Relaxed point defects in CsAcTe2 (R-3m)

Each is one defect in a periodic cell, named by the atoms that it adds and removes. Nearby atoms may have rearranged, and its site needn't be the most stable one. Unless it was free, the lattice is the bulk crystal's, which may come from another functional.

Cs in place of one Te atom (Ac12Cs13Te23, charge +1, atomic moments summing to 0.5 μB), relaxed in r2SCAN+rVV10:
48
Lattice="9.7358 0 0 4.8679 8.4315 0 0 0 26.6475" pbc="T T T"
Te 9.758 5.792 2.435
Te 2.521 1.334 2.552
Te 7.274 1.313 2.588
Te 4.884 5.52 2.616
Ac 9.769 2.949 3.946
Ac 4.895 2.725 4.423
Ac 12.227 6.928 4.397
Ac 7.286 6.952 4.357
Te 2.33 3.989 6.217
Te 7.451 4.052 6.179
Te 9.753 8.351 6.278
Cs 9.689 1.055 7.291
Cs 4.846 5.482 8.883
Cs 9.745 5.576 8.874
Cs 2.9 1.484 9.207
Cs 6.798 1.516 9.229
Te 9.718 2.763 11.4
Te 7.311 7.016 11.476
Te 12.101 7.026 11.505
Te 4.832 2.935 11.745
Ac 14.585 8.414 13.309
Ac 4.836 0.021 13.435
Ac 7.348 4.253 13.401
Ac 12.085 4.257 13.414
Te 2.367 1.417 15.149
Te 7.324 1.417 15.132
Te 4.858 5.631 15.128
Te 9.713 5.674 15.224
Cs 4.86 2.815 17.795
Cs 9.723 2.816 17.826
Cs 7.255 7.053 17.828
Cs 12.201 7.052 17.822
Te 9.732 0.022 20.36
Te 7.301 4.22 20.351
Te 12.168 4.218 20.352
Te 9.734 8.43 20.355
Ac 2.434 1.409 22.173
Ac 7.306 1.413 22.169
Ac 4.872 5.64 22.153
Ac 9.738 5.619 22.178
Te 4.875 2.841 23.951
Te 9.741 2.806 24.018
Te 7.308 7.029 23.997
Te 12.179 7.032 23.986
Cs 4.901 0.08 26.477
Cs 2.493 4.208 26.515
Cs 7.264 4.187 26.533
Cs 4.879 8.364 26.568

Cs in place of one Te atom (Ac12Cs13Te23, charge +3), relaxed in r2SCAN+rVV10:
48
Lattice="9.7358 0 0 4.8679 8.4315 0 0 0 26.6475" pbc="T T T"
Te 9.745 5.687 2.206
Te 2.53 1.259 2.62
Te 7.378 1.18 2.75
Te 4.879 5.63 2.83
Ac 9.817 2.968 3.859
Ac 7.532 6.859 4.232
Ac 11.964 6.769 4.292
Ac 4.935 2.713 4.47
Te 7.535 4.088 6.101
Te 2.326 3.984 6.191
Te 9.757 8.319 6.28
Cs 9.681 1.167 7.36
Cs 9.721 5.584 9.017
Cs 4.83 5.467 9.138
Cs 2.902 1.445 9.33
Cs 6.77 1.482 9.354
Te 9.701 2.707 11.305
Te 7.293 6.996 11.474
Te 12.074 7.017 11.497
Te 4.815 2.921 11.78
Ac 14.569 8.402 13.335
Ac 7.343 4.235 13.435
Ac 12.062 4.246 13.447
Ac 4.819 0.005 13.488
Te 2.341 1.409 15.137
Te 7.316 1.405 15.119
Te 4.843 5.611 15.103
Te 9.697 5.656 15.226
Cs 4.858 2.809 17.772
Cs 9.717 2.811 17.805
Cs 7.25 7.045 17.802
Cs 12.196 7.04 17.796
Te 9.738 0.019 20.306
Te 7.316 4.226 20.314
Te 12.163 4.214 20.32
Te 9.735 8.421 20.324
Ac 2.429 1.402 22.094
Ac 7.316 1.408 22.083
Ac 4.876 5.641 22.069
Ac 9.744 5.618 22.117
Te 4.884 2.835 23.888
Te 9.743 2.806 24.008
Te 7.314 7.03 23.979
Te 12.198 7.037 23.958
Cs 4.91 0.11 26.288
Cs 2.556 4.181 26.315
Cs 7.189 4.161 26.334
Cs 4.878 8.363 26.404

Cs in place of one Te atom (Ac12Cs13Te23, charge -1, atomic moments summing to 0.4 μB), loosely relaxed in r2SCAN+rVV10:
48
Lattice="9.7358 0 0 4.8679 8.4315 0 0 0 26.6475" pbc="T T T"
Cs 14.539 8.386 0.101
Te 9.954 5.744 1.951
Te 2.317 1.347 2.694
Te 7.293 1.314 2.806
Te 4.786 5.612 2.764
Ac 9.586 3.337 4.087
Ac 7.663 6.647 4.079
Ac 4.787 2.762 4.494
Ac 11.87 6.841 4.463
Cs 0.715 0.409 6.052
Te 11.999 4.007 6.319
Te 7.214 4.185 6.348
Te 9.471 8.381 6.299
Cs 7.131 1.373 8.899
Cs 4.756 5.523 8.912
Cs 9.697 5.606 8.852
Cs 2.602 1.509 9.156
Te 9.703 2.796 11.489
Te 7.276 7.024 11.506
Te 12.139 7.015 11.525
Te 4.894 2.826 11.589
Ac 9.717 0.005 13.337
Ac 7.321 4.235 13.36
Ac 12.148 4.225 13.358
Ac 9.73 8.428 13.372
Te 2.423 1.417 15.163
Te 7.301 1.425 15.182
Te 4.868 5.637 15.17
Te 9.745 5.641 15.175
Cs 4.86 2.815 17.777
Cs 9.745 2.829 17.766
Cs 7.314 7.023 17.754
Cs 12.162 7.018 17.761
Te 4.883 8.426 20.338
Te 7.321 4.223 20.389
Te 12.159 4.216 20.402
Te 9.733 8.401 20.39
Ac 2.425 1.393 22.192
Ac 7.331 1.392 22.163
Ac 4.879 5.644 22.174
Ac 9.737 5.616 22.265
Te 4.907 2.828 23.913
Te 9.741 2.778 24.047
Te 12.194 7.041 24.019
Te 7.285 7.046 24.059
Cs 4.877 0.255 26.585
Cs 2.641 4.076 26.57
Cs 7.21 4.143 26.637

Cs in place of one Te atom (Ac12Cs13Te23, charge +2, atomic moments summing to 0.2 μB), relaxed in r2SCAN+rVV10:
48
Lattice="9.7358 0 0 4.8679 8.4315 0 0 0 26.6475" pbc="T T T"
Te 9.748 5.751 2.418
Te 2.487 1.303 2.571
Te 7.332 1.271 2.619
Te 4.893 5.527 2.649
Ac 9.771 2.955 3.951
Ac 7.334 6.944 4.329
Ac 12.159 6.884 4.322
Ac 4.904 2.706 4.416
Te 7.446 4.092 6.144
Te 2.359 4.035 6.2
Te 9.786 8.339 6.261
Cs 9.685 1.301 7.457
Cs 9.733 5.598 8.942
Cs 4.852 5.513 9.012
Cs 2.948 1.448 9.271
Cs 6.746 1.471 9.313
Te 9.714 2.741 11.35
Te 7.315 7.014 11.479
Te 12.09 7.018 11.509
Te 4.825 2.942 11.774
Ac 14.583 8.411 13.326
Ac 7.354 4.251 13.425
Ac 12.074 4.258 13.441
Ac 4.833 0.02 13.478
Te 7.33 1.418 15.134
Te 4.857 5.626 15.122
Te 2.355 1.418 15.152
Te 9.708 5.672 15.242
Cs 4.862 2.815 17.791
Cs 9.722 2.813 17.829
Cs 7.249 7.049 17.826
Cs 12.206 7.051 17.817
Te 2.433 4.215 20.348
Te 7.3 4.217 20.348
Te 9.734 8.428 20.35
Te 9.732 0.016 20.361
Ac 2.435 1.406 22.147
Ac 7.304 1.409 22.144
Ac 4.871 5.633 22.131
Ac 9.738 5.617 22.149
Te 4.876 2.831 23.953
Te 9.742 2.807 24.008
Te 7.311 7.026 23.988
Te 12.179 7.028 23.979
Cs 4.891 0.068 26.396
Cs 2.493 4.198 26.428
Cs 7.257 4.184 26.436
Cs 4.878 8.36 26.465

Cs in place of one Ac atom (Ac11Cs13Te24, charge -1, atomic moments summing to 0.6 μB), relaxed in r2SCAN+rVV10:
48
Lattice="9.7358 0 0 4.8679 8.4315 0 0 0 26.6475" pbc="T T T"
Cs 4.87 -0.001 -0.002
Cs 2.436 4.214 -0.001
Cs 7.302 4.214 -0.001
Cs 4.869 8.43 0
Te 2.423 1.395 2.582
Te 7.312 1.397 2.584
Te 4.869 5.628 2.584
Te 9.736 5.619 2.595
Ac 4.871 2.809 4.398
Ac 9.742 2.809 4.426
Ac 7.305 7.03 4.426
Ac 12.177 7.028 4.426
Te 0.006 0.002 6.226
Te 4.877 0.027 6.197
Te 2.464 4.207 6.197
Te 7.288 4.206 6.195
Cs 9.737 5.614 8.745
Cs 2.433 1.403 8.962
Cs 7.339 1.417 8.961
Cs 4.898 5.64 8.961
Te 9.758 3.047 11.368
Te 7.526 6.916 11.367
Te 11.983 6.913 11.357
Te 4.876 2.802 11.468
Ac 2.441 4.208 13.32
Ac 7.307 4.209 13.321
Cs 4.869 8.422 13.323
Ac 9.74 8.424 13.322
Te 9.743 5.612 15.171
Te 2.629 1.505 15.286
Te 7.088 1.501 15.274
Te 4.857 5.373 15.272
Cs 9.714 2.781 17.682
Cs 7.274 7.003 17.682
Cs 12.179 7.018 17.681
Cs 4.873 2.807 17.897
Te 7.32 4.221 20.449
Te 12.145 4.219 20.447
Te 4.865 8.426 20.418
Te 9.73 8.4 20.448
Ac 2.429 1.399 22.219
Ac 7.303 1.398 22.218
Ac 4.866 5.62 22.217
Ac 9.737 5.618 22.247
Te 4.872 2.81 24.046
Te 9.738 2.8 24.062
Te 7.296 7.03 24.062
Te 12.186 7.032 24.063

Ac in place of one Te atom (Ac13Cs12Te23, charge +1, atomic moments summing to 0.8 μB), relaxed in r2SCAN+rVV10:
48
Lattice="9.7358 0 0 4.8679 8.4315 0 0 0 26.6475" pbc="T T T"
Te 10.012 5.771 2.344
Te 7.114 1.33 2.534
Te 4.708 5.453 2.504
Te 2.173 1.271 2.842
Ac 7.353 6.614 4.006
Ac 9.396 3.079 4.059
Ac 4.77 2.741 4.392
Ac 12.228 7.038 4.491
Ac 1.284 0.708 6.2
Te 11.993 4.055 6.205
Te 7.137 4.178 6.241
Te 9.532 8.343 6.204
Cs 9.657 5.575 8.918
Cs 7.221 1.401 8.965
Cs 4.797 5.581 8.98
Cs 2.722 1.578 9.404
Te 9.737 2.819 11.535
Te 7.309 7.029 11.535
Te 12.135 7.018 11.534
Te 4.976 2.885 11.672
Ac 4.889 0.013 13.424
Ac 9.73 0.002 13.368
Ac 12.178 4.24 13.421
Ac 7.372 4.262 13.457
Te 2.426 1.411 15.169
Te 7.332 1.419 15.196
Te 4.885 5.647 15.191
Te 9.786 5.661 15.234
Cs 4.853 2.805 17.807
Cs 9.745 2.806 17.819
Cs 7.297 7.039 17.817
Cs 12.195 7.042 17.833
Te 7.285 4.203 20.378
Te 12.147 4.207 20.379
Te 9.717 8.412 20.377
Te 14.597 8.424 20.372
Ac 2.419 1.395 22.169
Ac 7.292 1.383 22.165
Ac 4.848 5.62 22.169
Ac 9.719 5.609 22.188
Te 4.872 2.811 23.969
Te 9.718 2.785 24.006
Te 7.277 7.023 24.01
Te 12.152 7.015 24.022
Cs 4.752 0.088 26.484
Cs 2.444 4.056 26.477
Cs 7.278 4.188 26.498
Cs 14.53 8.384 26.559

Ac in place of one Te atom (Ac13Cs12Te23, charge +3), relaxed in r2SCAN+rVV10:
48
Lattice="9.7358 0 0 4.8679 8.4315 0 0 0 26.6475" pbc="T T T"
Te 2.516 1.306 2.534
Te 7.216 1.317 2.53
Te 9.753 5.807 2.615
Te 4.881 5.597 2.775
Ac 9.722 2.824 3.824
Ac 4.859 2.725 4.369
Ac 12.173 7.046 4.41
Ac 7.304 7.056 4.418
Te 7.441 4.054 6.247
Te 9.756 8.408 6.227
Te 12.075 4.079 6.288
Ac 9.754 2.413 7.686
Cs 4.864 5.555 9.02
Cs 9.732 5.921 9.061
Cs 2.971 1.098 9.217
Cs 6.784 1.121 9.221
Te 9.735 2.635 11.006
Te 4.852 2.782 11.648
Te 7.31 6.922 11.567
Te 12.122 6.936 11.584
Ac 4.865 8.344 13.338
Ac 2.422 4.171 13.411
Ac 7.302 4.165 13.401
Ac 9.725 8.371 13.522
Te 2.354 1.367 15.116
Te 7.374 1.369 15.1
Te 4.863 5.558 15.086
Te 9.723 5.523 15.156
Cs 4.87 2.789 17.827
Cs 7.282 7.007 17.842
Cs 12.187 7.009 17.837
Cs 9.731 2.78 17.857
Te 2.425 4.196 20.326
Te 7.297 4.198 20.328
Te 9.733 8.42 20.334
Te 14.596 8.42 20.342
Ac 2.43 1.399 22.14
Ac 7.303 1.401 22.142
Ac 4.865 5.608 22.122
Ac 9.732 5.606 22.133
Te 4.872 2.815 23.978
Te 9.74 2.807 24.019
Te 7.298 7.016 23.97
Te 12.175 7.017 23.968
Cs 9.728 8.42 26.339
Cs 2.478 4.24 26.414
Cs 7.252 4.241 26.411
Cs 4.862 8.346 26.401

Ac in place of one Te atom (Ac13Cs12Te23, charge +5), relaxed in r2SCAN+rVV10:
48
Lattice="9.7358 0 0 4.8679 8.4315 0 0 0 26.6475" pbc="T T T"
Te 9.725 5.709 2.417
Te 2.521 1.28 2.573
Te 7.254 1.273 2.597
Te 4.869 5.604 2.826
Ac 9.753 2.843 3.839
Ac 12.048 6.933 4.316
Ac 7.416 6.962 4.317
Ac 4.882 2.703 4.398
Te 7.473 4.059 6.234
Te 9.745 8.363 6.212
Te 12.049 4.049 6.272
Ac 9.742 2.542 7.836
Cs 4.866 5.517 9.093
Cs 9.728 5.995 9.14
Cs 2.949 1.141 9.262
Cs 6.793 1.142 9.269
Te 9.725 2.721 11.013
Te 7.279 6.954 11.569
Te 12.141 6.956 11.589
Te 4.852 2.784 11.662
Ac 2.436 4.198 13.442
Ac 7.289 4.202 13.428
Ac 4.858 8.358 13.378
Ac 9.722 8.38 13.534
Te 2.358 1.388 15.123
Te 7.361 1.397 15.107
Te 4.861 5.589 15.121
Te 9.725 5.533 15.165
Cs 4.861 2.782 17.771
Cs 9.728 2.775 17.793
Cs 7.288 7.008 17.783
Cs 12.169 7.015 17.779
Te 7.305 4.192 20.336
Te 12.153 4.197 20.334
Te 4.86 8.413 20.332
Te 9.727 8.41 20.347
Ac 2.42 1.391 22.122
Ac 7.311 1.389 22.121
Ac 4.868 5.609 22.098
Ac 9.734 5.601 22.135
Te 4.876 2.811 23.919
Te 9.74 2.8 24.009
Te 7.299 7.014 23.963
Te 12.19 7.01 23.954
Cs 4.881 0.043 26.338
Cs 2.53 4.2 26.402
Cs 7.204 4.195 26.405
Cs 4.871 8.344 26.436

Ac in place of one Te atom (Ac13Cs12Te23, charge -1, atomic moments summing to 0.6 μB), relaxed in r2SCAN+rVV10:
48
Lattice="9.7358 0 0 4.8679 8.4315 0 0 0 26.6475" pbc="T T T"
Cs 4.884 0.007 0.007
Cs 7.311 4.234 0.022
Cs 12.171 4.25 0.008
Cs 4.869 8.431 0.034
Te 7.263 1.435 2.51
Te 2.48 1.45 2.477
Te 4.864 5.573 2.513
Te 9.74 5.613 2.53
Ac 12.155 7.038 4.331
Ac 7.302 7.075 4.316
Ac 4.865 2.822 4.417
Ac 9.741 2.772 4.359
Te 7.296 4.28 6.181
Te 4.884 0.037 6.273
Te 12.184 4.246 6.258
Ac 4.839 8.375 6.739
Cs 9.717 5.628 8.756
Cs 2.65 1.524 8.942
Cs 7.096 1.542 8.939
Cs 4.865 5.32 8.989
Te 9.732 2.833 11.513
Te 7.32 7 11.513
Te 12.134 6.995 11.506
Te 4.877 2.786 11.657
Ac 14.596 8.424 13.258
Ac 7.333 4.223 13.364
Ac 12.147 4.212 13.359
Ac 9.732 8.392 13.367
Te 2.409 1.384 15.153
Te 7.327 1.389 15.154
Te 4.871 5.647 15.151
Te 9.752 5.617 15.225
Cs 4.865 2.808 17.735
Cs 9.735 2.787 17.763
Cs 7.283 7.033 17.762
Cs 12.193 7.037 17.764
Te -0.001 0 20.366
Te 4.866 0 20.355
Te 2.433 4.215 20.356
Te 7.299 4.215 20.354
Ac 2.436 1.41 22.189
Ac 7.304 1.412 22.185
Ac 4.871 5.625 22.185
Ac 9.737 5.624 22.185
Te 4.872 2.819 23.975
Te 9.739 2.815 23.982
Te 7.306 7.032 23.981
Te 12.175 7.035 23.974

Ac in place of one Te atom (Ac13Cs12Te23, charge -3), loosely relaxed in r2SCAN+rVV10:
48
Lattice="9.7358 0 0 4.8679 8.4315 0 0 0 26.6475" pbc="T T T"
Cs 4.894 0.001 0.01
Cs 9.736 0.015 0.044
Cs 7.313 4.246 0.037
Cs 12.172 4.258 0.014
Te 2.488 1.452 2.51
Te 7.252 1.45 2.522
Te 4.86 5.587 2.527
Te 9.74 5.65 2.604
Ac 9.745 2.78 4.388
Ac 7.267 7.078 4.399
Ac 12.187 7.061 4.393
Ac 4.867 2.829 4.451
Te 7.318 4.24 6.204
Te 4.87 0.053 6.302
Te 2.462 4.225 6.288
Ac 14.538 8.409 6.678
Cs 9.72 5.628 8.771
Cs 2.587 1.515 8.945
Cs 7.092 1.564 8.968
Cs 4.886 5.377 8.968
Te 9.72 2.834 11.507
Te 7.309 7.018 11.508
Te 12.141 7.014 11.492
Te 4.864 2.821 11.644
Ac 9.728 0.006 13.278
Ac 7.332 4.247 13.355
Ac 12.14 4.236 13.36
Ac 9.732 8.417 13.354
Te 2.416 1.405 15.162
Te 7.321 1.414 15.182
Te 9.753 5.647 15.224
Te 4.869 5.652 15.181
Cs 4.869 2.818 17.738
Cs 9.734 2.802 17.759
Cs 7.29 7.04 17.759
Cs 12.184 7.042 17.76
Te 4.862 0.002 20.35
Te 2.43 4.209 20.347
Te 7.299 4.214 20.354
Te 14.598 8.428 20.367
Ac 2.435 1.408 22.207
Ac 7.304 1.414 22.188
Ac 4.874 5.623 22.189
Ac 9.734 5.624 22.196
Te 4.875 2.824 24.009
Te 9.743 2.825 24.011
Te 7.307 7.037 24.013
Te 12.178 7.041 24.002

Ac in place of one Te atom (Ac13Cs12Te23, charge +2, atomic moments summing to 0.5 μB), loosely relaxed in r2SCAN+rVV10:
48
Lattice="9.7358 0 0 4.8679 8.4315 0 0 0 26.6475" pbc="T T T"
Te 9.99 5.759 2.333
Te 7.102 1.284 2.545
Te 4.67 5.479 2.526
Te 2.132 1.255 2.928
Ac 9.368 3.056 4.006
Ac 7.332 6.611 3.953
Ac 4.773 2.747 4.385
Ac 12.133 6.988 4.446
Te 11.967 4.027 6.22
Te 7.153 4.191 6.206
Te 9.504 8.339 6.219
Ac 1.365 0.756 6.346
Cs 7.218 1.435 9.047
Cs 9.665 5.58 8.995
Cs 4.826 5.546 9.063
Cs 2.762 1.603 9.531
Te 9.731 2.818 11.534
Te 7.307 7.024 11.535
Te 12.144 7.02 11.517
Te 5.012 2.898 11.698
Ac 9.729 0.002 13.395
Ac 12.184 4.248 13.448
Ac 4.902 0.01 13.452
Ac 7.387 4.271 13.506
Te 2.43 1.411 15.158
Te 7.334 1.421 15.202
Te 4.888 5.646 15.197
Te 9.799 5.665 15.245
Cs 4.849 2.802 17.802
Cs 9.752 2.804 17.812
Cs 7.299 7.045 17.81
Cs 12.198 7.044 17.833
Te 7.287 4.204 20.356
Te 12.148 4.207 20.368
Te 4.865 8.426 20.357
Te 9.717 8.414 20.365
Ac 2.419 1.394 22.145
Ac 7.293 1.387 22.131
Ac 4.852 5.62 22.135
Ac 9.717 5.609 22.155
Te 4.873 2.812 23.956
Te 9.717 2.79 24
Te 7.28 7.021 24.004
Te 12.156 7.017 24.001
Cs 4.782 0.077 26.386
Cs 2.451 4.089 26.384
Cs 7.255 4.177 26.41
Cs 14.537 8.39 26.477

Ac in place of one Te atom (Ac13Cs12Te23, charge +4, atomic moments summing to 0.3 μB), relaxed in r2SCAN+rVV10:
48
Lattice="9.7358 0 0 4.8679 8.4315 0 0 0 26.6475" pbc="T T T"
Te 9.723 5.73 2.442
Te 2.516 1.307 2.561
Te 7.237 1.306 2.586
Te 4.861 5.634 2.826
Ac 9.743 2.847 3.836
Ac 7.404 6.997 4.315
Ac 12.046 6.974 4.314
Ac 4.869 2.734 4.382
Te 7.456 4.092 6.239
Te 9.734 8.398 6.223
Te 12.054 4.093 6.279
Ac 9.742 2.561 7.806
Cs 4.872 5.517 9.099
Cs 9.73 5.996 9.148
Cs 2.939 1.124 9.268
Cs 6.801 1.111 9.264
Te 9.731 2.697 11.011
Te 7.286 6.936 11.583
Te 12.148 6.936 11.598
Te 4.862 2.767 11.655
Ac 7.295 4.177 13.443
Ac 4.864 8.34 13.401
Ac 2.448 4.176 13.455
Ac 9.731 8.367 13.551
Te 2.366 1.37 15.127
Te 7.368 1.378 15.118
Te 4.869 5.566 15.127
Te 9.735 5.515 15.157
Cs 4.871 2.775 17.844
Cs 12.177 7.004 17.849
Cs 9.736 2.775 17.86
Cs 7.299 7.001 17.852
Te 2.423 4.188 20.326
Te 7.305 4.19 20.324
Te 4.863 8.41 20.323
Te 9.732 8.406 20.333
Ac 2.423 1.385 22.115
Ac 7.307 1.388 22.113
Ac 4.867 5.604 22.092
Ac 9.733 5.597 22.122
Te 4.869 2.808 23.927
Te 9.737 2.798 24.006
Te 7.298 7.008 23.962
Te 12.184 7.009 23.951
Cs 4.87 0.025 26.275
Cs 2.501 4.209 26.33
Cs 7.215 4.201 26.335
Cs 4.859 8.35 26.358

Ac in place of one Te atom (Ac13Cs12Te23, charge -2, atomic moments summing to 0.4 μB), relaxed in r2SCAN+rVV10:
48
Lattice="9.7358 0 0 4.8679 8.4315 0 0 0 26.6475" pbc="T T T"
Cs 9.735 0.006 0.019
Cs 7.322 4.238 0.009
Cs 12.171 4.243 -0.001
Te 2.485 1.44 2.466
Te 7.256 1.434 2.513
Te 4.868 5.57 2.515
Te 9.732 5.624 2.56
Ac 7.283 7.077 4.346
Ac 4.862 2.81 4.42
Ac 9.755 2.763 4.359
Ac 12.179 7.042 4.36
Te 7.315 4.249 6.175
Te 4.872 0.032 6.279
Te 2.455 4.228 6.26
Ac 4.887 8.399 6.726
Cs 9.729 5.621 8.777
Cs 2.635 1.515 8.968
Cs 7.096 1.528 8.955
Cs 4.87 5.357 8.984
Te 9.724 2.832 11.49
Te 7.315 7 11.488
Te 12.127 6.999 11.498
Te 4.852 2.801 11.636
Ac 14.594 8.424 13.261
Ac 7.323 4.225 13.36
Ac 12.138 4.223 13.354
Ac 9.726 8.403 13.351
Te 7.329 1.391 15.147
Te 4.872 5.652 15.149
Te 2.406 1.391 15.156
Te 9.74 5.631 15.227
Cs 4.858 2.805 17.736
Cs 9.739 2.797 17.757
Cs 7.292 7.035 17.758
Cs 12.179 7.032 17.761
Te 7.293 4.21 20.346
Te 4.867 0 20.355
Te 2.433 4.214 20.355
Te 14.598 8.427 20.356
Ac 2.439 1.409 22.184
Ac 7.304 1.409 22.186
Ac 4.871 5.621 22.187
Ac 9.737 5.623 22.18
Te 4.877 2.816 23.999
Te 9.743 2.818 23.987
Te 7.308 7.035 23.987
Te 12.177 7.032 23.996
Cs 9.753 8.421 26.643

Ac in place of one Cs atom (Ac13Cs11Te24, charge +1, atomic moments summing to 0.2 μB), relaxed in r2SCAN+rVV10:
48
Lattice="9.7358 0 0 4.8679 8.4315 0 0 0 26.6475" pbc="T T T"
Cs 4.866 0.005 -0.002
Cs 7.299 4.221 -0.002
Te 2.266 1.303 2.295
Te 7.455 1.303 2.286
Te 4.858 5.838 2.28
Te 9.73 5.618 2.521
Ac 4.861 2.797 4.128
Ac 9.732 2.805 4.287
Ac 7.311 7.027 4.316
Ac 12.166 7.034 4.321
Te 4.866 0.109 6.025
Te 2.517 4.181 6.017
Te 7.21 4.177 6.021
Te 0.007 0.013 6.134
Cs 2.451 1.425 8.819
Cs 7.29 1.421 8.821
Cs 4.868 5.607 8.819
Cs 9.736 5.617 8.788
Te 4.867 2.81 11.486
Te 9.734 2.811 11.476
Te 7.301 7.026 11.476
Te 12.167 7.026 11.475
Ac 4.869 0.003 13.32
Ac 9.736 0.003 13.321
Ac 2.435 4.217 13.32
Ac 7.302 4.218 13.32
Te 2.439 1.411 15.166
Te 7.304 1.411 15.166
Te 4.871 5.625 15.164
Te 9.738 5.624 15.15
Cs 9.735 2.831 17.822
Cs 7.312 7.016 17.819
Cs 12.151 7.013 17.822
Cs 4.866 2.82 17.853
Te 9.725 0.001 20.506
Te 7.388 4.265 20.62
Te 12.083 4.261 20.629
Te 9.733 8.333 20.615
Ac 2.435 1.408 22.32
Ac 7.288 1.416 22.325
Ac 4.868 5.642 22.353
Ac 9.738 5.646 22.514
Te 4.869 2.83 24.118
Te 12.332 7.14 24.346
Te 9.742 2.604 24.361
Te 7.143 7.141 24.355
Ac 9.733 0.006 26.644
Cs 12.168 4.221 26.645
